Relaxed crystal structures

Cu2MgSiO4 (Pmn21), relaxed in r2SCAN:
{"group": "Pmn2_1", "cell": {"a": 6.267, "b": 5.638, "c": 5.064}, "sites": [["Cu", "4b", 0.2871, 0.3845, 0.986], ["Mg", "2a", 0.5, 0.8303, 1.0217], ["Si", "2a", 0, 0.8547, 0.0211], ["O", "4b", 0.2142, 0.7163, 0.9183], ["O", "2a", 0, 0.1245, 0.9078], ["O", "2a", 0.5, 0.1418, 0.8468]]}

NH4Cu2Mg2Cl7 (Pc), relaxed in r2SCAN:
{"group": "Pn", "cell": {"a": 15.253, "b": 6.462, "c": 6.06, "beta": 90.18}, "sites": [["N", "2a", 0, 0.3246, 0], ["H", "2a", 0.9555, 0.2813, 0.1182], ["H", "2a", 0.9756, 0.2925, 0.846], ["H", "2a", 0.0122, 0.4803, 0.0133], ["H", "2a", 0.057, 0.2443, 0.0255], ["Cu", "2a", 0.2508, 0.3023, 0.5664], ["Cu", "2a", 0.7525, 0.3194, 0.5718], ["Mg", "2a", 0.1302, 0.829, 0.5786], ["Mg", "2a", 0.8736, 0.8362, 0.581], ["Cl", "2a", 0.5006, 0.3451, -0.0355], ["Cl", "2a", 0.2452, 0.3274, -0.0421], ["Cl", "2a", 0.7579, 0.3399, -0.039], ["Cl", "2a", 0.1204, 0.8101, -0.0355], ["Cl", "2a", 0.8837, 0.8225, -0.0341], ["Cl", "2a", 0.3851, 0.8162, -0.0223], ["Cl", "2a", 0.6189, 0.8277, -0.0323]]}

NH4Cu2Mg2Br7 (Pc), relaxed in r2SCAN:
{"group": "Pn", "cell": {"a": 16.006, "b": 6.88, "c": 6.466, "beta": 90.95}, "sites": [["N", "2a", 0, 0.3383, 0], ["H", "2a", 0.9654, 0.2713, 0.1115], ["H", "2a", 0.9817, 0.2886, 0.8566], ["H", "2a", -0.0099, 0.4859, 0.0072], ["H", "2a", 0.0619, 0.3083, 0.026], ["Cu", "2a", 0.2617, 0.3206, 0.5827], ["Cu", "2a", 0.7636, 0.3153, 0.587], ["Mg", "2a", 0.1418, 0.8393, 0.5919], ["Mg", "2a", 0.8839, 0.8303, 0.5953], ["Br", "2a", 0.5126, 0.3485, 0.9739], ["Br", "2a", 0.2546, 0.3393, 0.9665], ["Br", "2a", 0.7712, 0.331, 0.9715], ["Br", "2a", 0.1331, 0.8269, 0.9759], ["Br", "2a", 0.8953, 0.8105, 0.9809], ["Br", "2a", 0.3972, 0.8216, 0.9923], ["Br", "2a", 0.6324, 0.8209, 0.9655]]}

NH4Cu2Mg2Br7 (Pc), relaxed in HSEsol:
{"group": "Pn", "cell": {"a": 16.003, "b": 6.853, "c": 6.459, "beta": 93.06}, "sites": [["N", "2a", 0, 0.3147, 0], ["H", "2a", 0.9615, 0.256, 0.1065], ["H", "2a", 0.9855, 0.2553, 0.8566], ["H", "2a", -0.0098, 0.4634, -0.0064], ["H", "2a", 0.0608, 0.2843, 0.048], ["Cu", "2a", 0.2766, 0.3368, 0.5342], ["Cu", "2a", 0.7776, 0.3059, 0.5414], ["Mg", "2a", 0.1548, 0.8521, 0.542], ["Mg", "2a", 0.8996, 0.8161, 0.5553], ["Br", "2a", 0.528, 0.3484, 0.9296], ["Br", "2a", 0.2714, 0.3539, 0.915], ["Br", "2a", 0.783, 0.3167, 0.9262], ["Br", "2a", 0.1506, 0.8524, 0.9237], ["Br", "2a", 0.9112, 0.7868, 0.9399], ["Br", "2a", 0.4139, 0.8305, 0.9734], ["Br", "2a", 0.6499, 0.813, 0.8999]]}

Cs3CuMgSF4 (P21/m), relaxed in r2SCAN:
{"group": "P2_1/m", "cell": {"a": 8.384, "b": 6.129, "c": 10.733, "beta": 102.85}, "sites": [["Cs", "2e", 0.0804, 0.25, 0.7091], ["Cs", "2e", 0.3204, 0.25, 0.4006], ["Cs", "2e", 0.5909, 0.25, 0.8429], ["Cu", "2a", 0, 0, 0], ["Mg", "2e", 0.7488, 0.25, 0.4192], ["S", "2e", 0.1814, 0.25, 0.0525], ["F", "2e", 0.7266, 0.25, 0.5898], ["F", "2e", 0.9681, 0.25, 0.413], ["F", "4f", 0.3625, 0.5042, 0.6541]]}

Sr3CuMgP2F3 (P-3m1), relaxed in r2SCAN:
{"group": "P-3m1", "cell": {"a": 4.154, "c": 25.82}, "sites": [["Mg", "2d", "2/3", "1/3", 0.0362], ["P", "2d", "1/3", "2/3", 0.067], ["Sr", "2c", 0, 0, 0.1431], ["Cu", "2d", "1/3", "2/3", 0.2237], ["P", "2d", "2/3", "1/3", 0.2249], ["Sr", "2c", 0, 0, 0.3065], ["F", "2d", "1/3", "2/3", 0.34], ["F", "2c", 0, 0, 0.404], ["Sr", "2d", "1/3", "2/3", 0.4361], ["F", "2d", "2/3", "1/3", 0.4674]]}

Cu2Mg2PH4Cl7 (Pc), relaxed in r2SCAN:
{"group": "Pn", "cell": {"a": 15.483, "b": 6.595, "c": 6.245, "beta": 89.13}, "sites": [["P", "2a", 0, 0.3282, 0.975], ["H", "2a", 0.0453, 0.3182, 0.7792], ["H", "2a", 0.952, 0.5086, -0.0154], ["H", "2a", 0.9444, 0.1607, -0.0114], ["H", "2a", 0.0582, 0.3189, 0.144], ["Cu", "2a", 0.2484, 0.321, 0.5658], ["Cu", "2a", 0.7502, 0.3141, 0.5495], ["Mg", "2a", 0.1278, 0.8246, 0.569], ["Mg", "2a", 0.8706, 0.8425, 0.5617], ["Cl", "2a", 0.4983, 0.3323, 0.9525], ["Cl", "2a", 0.2494, 0.3347, 0.9384], ["Cl", "2a", 0.7497, 0.3458, 0.9311], ["Cl", "2a", 0.1191, 0.7997, 0.9427], ["Cl", "2a", 0.8728, 0.8283, 0.9375], ["Cl", "2a", 0.3805, 0.8191, 0.9569], ["Cl", "2a", 0.6243, 0.837, 0.9625]]}

Li2Cu2Mg2PH4Cl9 (P1), relaxed in r2SCAN:
{"group": "P1", "cell": {"a": 6.59, "b": 6.581, "c": 10.233, "alpha": 71.03, "beta": 80.59, "gamma": 99.48}, "sites": [["P", "1a", 0.0306, 0.0274, -0.004], ["H", "1a", 1.0198, 0.1461, 0.0875], ["H", "1a", 0.1806, 0.1539, 0.8693], ["H", "1a", 0.0861, 0.8282, 0.06], ["H", "1a", 0.8319, 0.9777, 0.9657], ["Li", "1a", 0.6015, 0.2869, 0.272], ["Cu", "1a", 0.6228, 0.7, 0.4764], ["Li", "1a", 0.1241, 0.874, 0.5962], ["Cu", "1a", 0.6343, 0.09, 0.6726], ["Mg", "1a", 0.1099, 0.4871, 0.3878], ["Mg", "1a", 0.6317, 0.5098, 0.8735], ["Cl", "1a", 0.4935, 0.2052, 0.0838], ["Cl", "1a", -0.0298, 0.4054, 0.2127], ["Cl", "1a", 0.4813, 0.5922, 0.3089], ["Cl", "1a", -0.0098, 0.7961, 0.4095], ["Cl", "1a", 0.495, -0.0033, 0.5], ["Cl", "1a", 0.0029, 0.1914, 0.6081], ["Cl", "1a", 0.515, 0.4025, 0.6917], ["Cl", "1a", 0, 0.597, 0.8193], ["Cl", "1a", 0.5139, 0.8176, 0.8912]]}

Li2Cu2Mg2PH4Br9 (P1), relaxed in r2SCAN:
{"group": "P1", "cell": {"a": 6.969, "b": 6.949, "c": 10.846, "alpha": 70.69, "beta": 80.59, "gamma": 99.85}, "sites": [["P", "1a", 0.0277, 0.031, 0.9936], ["H", "1a", 0.0154, 0.1443, 0.0791], ["H", "1a", 0.1775, 0.1484, 0.8762], ["H", "1a", 0.0715, 0.8384, 0.0587], ["H", "1a", 0.8425, 0.9882, 0.96], ["Li", "1a", 0.6017, 0.2906, 0.2708], ["Cu", "1a", 0.6203, 0.697, 0.477], ["Li", "1a", 0.12, 0.8721, 0.5931], ["Cu", "1a", 0.6343, 0.09, 0.6738], ["Mg", "1a", 0.1081, 0.4898, 0.3845], ["Mg", "1a", 0.6324, 0.5079, 0.8729], ["Br", "1a", 0.4854, 0.1973, 0.0856], ["Br", "1a", 0.9762, 0.4112, 0.2039], ["Br", "1a", 0.4845, 0.6021, 0.3042], ["Br", "1a", 0.988, 0.8043, 0.4017], ["Br", "1a", 0.4971, 0.9952, 0.5018], ["Br", "1a", 0.0031, 0.1933, 0.6096], ["Br", "1a", 0.509, 0.3983, 0.6917], ["Br", "1a", 0.0047, 0.5898, 0.8202], ["Br", "1a", 0.516, 0.8175, 0.8945]]}

Li2Cu2Mg2PH4Br9 (P1), relaxed in r2SCAN:
{"group": "P1", "cell": {"a": 8.031, "b": 6.845, "c": 9.288, "alpha": 100.13, "beta": 77.96, "gamma": 77.02}, "sites": [["P", "1a", 0.0054, -0.0107, 0.0043], ["H", "1a", 0.1835, 0.9549, 1.0066], ["H", "1a", 0.9179, 0.2001, 0.0686], ["H", "1a", 0.9285, 0.8624, 0.086], ["H", "1a", 0.9978, 0.9355, 0.8536], ["Li", "1a", 0.3171, 0.1458, 0.5563], ["Li", "1a", 0.0275, 0.5563, 0.3429], ["Cu", "1a", 0.5457, 0.5692, 0.3575], ["Cu", "1a", 0.5995, 0.807, 0.7402], ["Mg", "1a", 0.8089, 0.1645, 0.5423], ["Mg", "1a", 0.4308, 0.35, 0.9525], ["Br", "1a", 0.0939, 0.1987, 0.3929], ["Br", "1a", 0.1915, 0.3724, 0.8208], ["Br", "1a", 0.3146, 0.6095, 0.2011], ["Br", "1a", 0.386, 0.7889, 0.6021], ["Br", "1a", 0.5441, 0.0009, -0.0053], ["Br", "1a", 0.5884, 0.2008, 0.3914], ["Br", "1a", 0.7, 0.4274, 0.7939], ["Br", "1a", 0.8102, 0.5813, 0.1937], ["Br", "1a", 0.8946, 0.816, 0.6]]}

Li2Cu2Mg2PH4Cl9 (P1), relaxed in r2SCAN:
{"group": "P1", "cell": {"a": 6.398, "b": 9.889, "c": 7.331, "alpha": 59.24, "beta": 88.62, "gamma": 72.16}, "sites": [["P", "1a", -0.0224, -0.0179, 0.0119], ["H", "1a", 0.1318, 0.004, 0.1175], ["H", "1a", 0.7597, 0.0701, 0.0144], ["H", "1a", 0.008, 0.8128, 0.1071], ["H", "1a", 0.0143, 1.0445, 0.7984], ["Mg", "1a", 0.18, 0.3099, 0.2093], ["Mg", "1a", 0.5919, 0.5261, 0.1975], ["Li", "1a", 0.2856, 0.3624, 0.6309], ["Cu", "1a", 0.6735, 0.6015, 0.6493], ["Cu", "1a", 0.1849, 0.7477, 0.6276], ["Li", "1a", 0.5562, 0.9471, 0.6158], ["Cl", "1a", 0.3697, 0.2098, -0.0071], ["Cl", "1a", 0.805, 0.4, 0], ["Cl", "1a", 0.2279, 0.5931, -0.0052], ["Cl", "1a", 0.5882, 0.8075, -0.0164], ["Cl", "1a", 0.183, 0.0172, 0.484], ["Cl", "1a", 0.5246, 0.2414, 0.454], ["Cl", "1a", 0.9523, 0.4064, 0.44], ["Cl", "1a", 0.3915, 0.6024, 0.4699], ["Cl", "1a", 0.8173, 0.8051, 0.4892]]}

Li2Cu2Mg2PH4Cl9 (P1), relaxed in r2SCAN:
{"group": "P1", "cell": {"a": 6.45, "b": 9.858, "c": 7.251, "alpha": 60.7, "beta": 89.72, "gamma": 71.11}, "sites": [["P", "1a", 0.969, 1.0084, -0.0168], ["H", "1a", 0.1166, -0.0022, 0.1345], ["H", "1a", 0.7474, 0.0889, -0.0099], ["H", "1a", -0.0006, 0.848, 0.0252], ["H", "1a", 0.0143, 0.0993, 0.7783], ["Mg", "1a", 0.188, 0.3068, 0.2127], ["Mg", "1a", 0.5816, 0.5191, 0.2049], ["Li", "1a", 0.2967, 0.367, 0.6229], ["Cu", "1a", 0.707, 0.5946, 0.6493], ["Li", "1a", 0.1531, 0.757, 0.6182], ["Cu", "1a", 0.5579, 0.8756, 0.6454], ["Cl", "1a", 0.3642, 0.2101, 0.985], ["Cl", "1a", 0.8057, 0.3969, -0.0009], ["Cl", "1a", 0.2149, 0.5921, 0.9949], ["Cl", "1a", 0.5711, 0.8032, 0.9869], ["Cl", "1a", 0.1846, 0.02, 0.4753], ["Cl", "1a", 0.5326, 0.2421, 0.4506], ["Cl", "1a", 0.9526, 0.411, 0.4407], ["Cl", "1a", 0.3957, 0.606, 0.4719], ["Cl", "1a", 0.8014, 0.8168, 0.4523]]}
